Relaxed structures from a DFT study of an O vacancy near the interface of Al2O3 on GaN(0001)

They can include metastable forms and reference structures, such as a clean host or a free molecule. Learned potentials proposed many of the starting structures, and made any amorphous part.

A reaction's end (Al52Ga75H5N75O78, charge +1), relaxed in HSE06:
285
Lattice="11.4785 0 0 -0.4415 11.47 0 -0.3313 -0.3754 23.6772" pbc="T T T"
N 7.864 5.504 0.04
N 8.741 2.461 0.117
N 2.525 4.007 0.06
N 10.955 4.787 0.139
N 0.798 10.093 0.051
N 6.541 0.174 0.242
N 0.336 1.691 0.202
N 4.754 6.27 0.181
N 6.968 8.563 0.158
N 3.91 9.367 0.201
N 1.685 7.063 0.261
N 10.049 7.838 0.297
N 9.162 10.9 0.285
Ga 5.161 1.487 0.675
Ga 2.157 2.201 0.703
Ga 7.354 3.744 0.677
Ga 4.31 4.467 0.746
Ga 10.475 3.008 0.783
Ga 1.231 5.241 0.805
Ga 9.576 6.009 0.811
Ga 6.561 6.757 0.78
Ga 3.481 7.574 0.829
Ga 0.346 8.358 0.843
Ga 5.672 9.831 0.841
Ga 2.549 10.63 0.753
Ga 10.969 11.341 0.814
Ga 8.3 0.734 0.859
Ga 8.689 9.094 0.89
N 5.18 1.436 2.666
N 2.108 2.195 2.675
N 10.496 2.965 2.731
N 7.391 3.723 2.676
N 4.302 4.481 2.709
N 1.224 5.253 2.746
N 6.529 6.782 2.737
N 2.537 10.615 2.714
N 8.285 0.686 2.784
N 9.607 6.01 2.758
N 3.433 7.555 2.762
N 0.349 8.322 2.775
N 8.72 9.086 2.812
N 5.645 9.848 2.773
N 10.949 11.367 2.752
Ga 3.427 0.928 3.345
Ga 5.635 3.208 3.333
Ga 6.503 0.179 3.371
Ga 0.349 1.689 3.365
Ga 8.719 2.478 3.377
Ga 2.545 3.966 3.362
Ga 10.937 4.742 3.389
Ga 7.836 5.49 3.365
Ga 4.759 6.263 3.356
Ga 1.668 7.034 3.396
Ga 10.053 7.796 3.395
Ga 6.954 8.561 3.412
Ga 3.865 9.349 3.377
Ga 0.792 10.103 3.407
Ga 9.174 10.877 3.408
N 6.507 0.164 5.321
N 3.414 0.913 5.307
N 0.335 1.67 5.324
N 8.726 2.451 5.334
N 5.633 3.204 5.296
N 2.53 3.96 5.321
N 10.929 4.729 5.343
N 7.838 5.496 5.319
N 4.749 6.267 5.311
N 1.653 7.02 5.343
N 10.05 7.788 5.346
N 3.856 9.338 5.327
N 0.773 10.083 5.349
N 6.955 8.569 5.357
N 9.172 10.86 5.358
Ga 5.176 1.427 5.948
Ga 4.305 4.477 5.923
Ga 6.518 6.773 5.948
Ga 3.422 7.545 5.944
Ga 8.274 0.661 5.966
Ga 2.093 2.176 5.971
Ga 10.496 2.942 5.976
Ga 7.393 3.718 5.956
Ga 1.213 5.236 5.981
Ga 9.6 6.004 5.97
Ga 0.334 8.298 5.986
Ga 8.734 9.069 5.983
Ga 5.622 9.853 5.959
Ga 2.531 10.604 5.977
Ga 10.939 11.359 5.994
N 8.271 0.641 7.925
N 5.159 1.42 7.899
N 2.079 2.159 7.936
N 10.499 2.919 7.941
N 7.393 3.712 7.913
N 4.299 4.477 7.87
N 9.592 5.993 7.926
N 6.52 6.783 7.896
N 3.411 7.543 7.892
N 0.332 8.276 7.939
N 8.745 9.056 7.94
N 5.612 9.861 7.91
N 2.509 10.589 7.93
N 1.199 5.221 7.951
N -0.532 11.33 7.955
Ga 8.719 2.424 8.538
Ga 5.614 3.2 8.507
Ga 2.554 3.942 8.522
Ga 4.745 6.269 8.477
Ga 6.947 8.586 8.505
Ga 3.846 9.328 8.532
Ga 6.49 0.177 8.567
Ga 3.41 0.889 8.569
Ga 0.325 1.628 8.608
Ga 10.889 4.715 8.571
Ga 7.824 5.503 8.555
Ga 1.661 7.017 8.561
Ga 10.062 7.758 8.595
Ga 0.77 10.031 8.63
Ga 9.173 10.851 8.569
N 5.604 3.213 10.447
N 4.75 6.282 10.404
N 6.935 8.634 10.442
N 6.456 0.23 10.531
N 3.386 0.868 10.531
N 8.718 2.423 10.481
N 2.582 3.917 10.486
N 7.785 5.507 10.528
N 1.692 6.961 10.527
N 3.83 9.333 10.476
N 9.185 10.849 10.527
N 0.307 1.576 10.612
N 10.853 4.705 10.558
N 10.057 7.727 10.56
N 0.773 9.941 10.611
Ga 7.37 3.687 11.036
Ga 1.21 5.16 10.982
Ga 8.725 9.063 11.019
Ga 2.093 2.148 11.131
Ga 10.455 2.888 11.13
Ga 4.347 4.524 11.053
Ga 6.467 6.839 11.056
Ga 3.459 7.546 11.07
Ga 5.59 9.902 11.075
Ga 8.257 0.645 11.181
Ga 5.099 1.496 11.183
Ga 2.51 10.555 11.19
Ga 9.514 5.998 11.252
Ga -0.534 11.198 11.263
Ga 0.351 8.113 11.402
H 8.324 0.611 12.724
O 1.143 4.884 12.825
O 6.466 7.354 12.837
O 7.299 3.333 12.865
O 4.772 4.779 12.899
O 3.821 7.509 12.893
O 8.859 8.966 12.883
O 5.246 10.022 12.891
O 4.66 1.986 12.998
O 1.831 2.268 12.981
O 10.411 2.951 13.09
O 9.017 6.172 13.129
O 2.498 10.788 13.081
O -0.307 10.596 13.171
Al 5.614 3.336 13.747
Al 0.585 3.427 13.726
Al 8.002 7.614 13.652
Al 0.869 6.329 13.803
Al 5.207 8.417 13.803
Al 8.728 2.926 13.885
Al 4.038 6.062 13.898
Al 10.163 9.327 14.013
Al 4.095 10.953 13.985
Al 3.015 2.336 14.344
Al 1.137 11.186 14.285
O 2.428 6.176 14.73
O 8.661 1.373 14.782
O -0.252 5.354 14.85
O 6.896 8.651 14.847
H 1.821 9.068 14.85
Al 9.4 5.795 14.888
O 5.571 0.489 15.018
O 4.157 3.604 14.989
O 9.66 7.763 15.037
O 4.171 9.449 14.99
O 3.133 0.693 15.131
O 8.973 4.094 15.132
O 5.026 6.876 15.094
O 1.454 3.043 15.248
O 6.675 3.018 15.22
O 9.355 10.341 15.246
O 0.443 0.677 15.268
O 1.105 9.552 15.293
Al 10.15 0.59 15.427
Al 7.034 1.224 15.608
O 7.543 6.028 15.592
Al 7.87 9.682 15.945
Al 6.47 7.344 16.121
Al 7.476 4.294 16.244
Al 4.535 0.863 16.516
Al 2.517 6.502 16.463
Al 0.716 2.069 16.633
Al -0.089 5.253 16.643
O 7.23 11.137 16.584
Al 4.351 3.958 16.72
Al 4.126 9.209 16.7
O 10.379 1.663 16.786
O 0.795 6.776 16.849
O 9.758 5.93 16.904
O 2.735 8.178 16.897
Al 9.606 7.702 17.003
Al 1.023 8.805 17.011
O 7.959 8.315 17.054
O 6.167 1.497 17.217
O 3.821 2.366 17.28
O 5.932 4.568 17.339
O 3.207 5.196 17.397
O 5.381 8.111 17.372
O 10.765 8.987 17.388
O 0.234 3.735 17.453
O 4.024 10.791 17.49
O 8.534 3.911 17.726
Al 9.512 2.512 18.025
Al 7.134 0.407 18.103
O 1.539 1.418 18.119
O 1.566 9.789 18.483
O 8.52 1.211 18.73
Al 9.067 5.434 18.678
Al 3.311 2.328 18.98
O 9.706 7.284 18.966
Al 5.091 7.708 19.084
Al 10.296 9.354 19.106
Al 1.568 -0.033 19.174
Al 5.904 4.667 19.184
Al 0.341 3.547 19.339
O 5.929 10.834 19.287
O -0.608 11.069 19.277
O 10.58 2.277 19.432
O 2.172 3.692 19.391
O 10.721 5.029 19.366
Al 2.947 5.338 19.387
O 4.657 6.036 19.383
O 8.705 10.161 19.36
Al 4.117 10.671 19.405
O 1.674 6.657 19.456
O 3.77 8.837 19.46
O 3.4 0.599 19.593
Al 9.897 0.556 19.674
O 4.829 3.293 19.654
O 7.549 5.237 19.688
Al 1.968 8.45 19.705
Al -0.204 6.703 19.83
Al 7.142 9.719 19.886
O 6.515 8.132 19.951
O 0.115 8.52 20.084
O 1.592 -0.289 21.126
O 6.747 2.115 21.331
O 0.532 3.685 21.281
O 3.068 5.161 21.302
O 3.98 10.637 21.345
O 9.349 0.666 21.4
O 3.412 2.293 21.532
O 5.815 4.794 21.52
O 10.758 6.324 21.546
O 2.043 8.65 21.502
Al 5.251 2.958 21.554
O 8.97 3.875 21.579
O 7.266 9.78 21.649
Al 3.159 0.466 21.691
Al 7.609 5.148 21.657
O 8.024 6.937 21.728
O 4.841 7.653 21.747
Al 2.239 3.661 21.837
O 10.041 9.281 21.75
Al 0.483 9.607 21.79
Al 8.35 2.156 21.914
Al 10.608 4.53 21.947
Al 6.642 8.09 21.902
Al 4.493 5.909 22.006
Al 3.674 9.013 22.029
Al 8.787 10.507 22.145
Al 9.627 7.545 22.155
H 6.248 -0.237 22.901
H -0.024 1.291 22.861
H 1.356 6.717 22.92
N 5.263 2.869 23.645
N 3.091 0.517 23.656
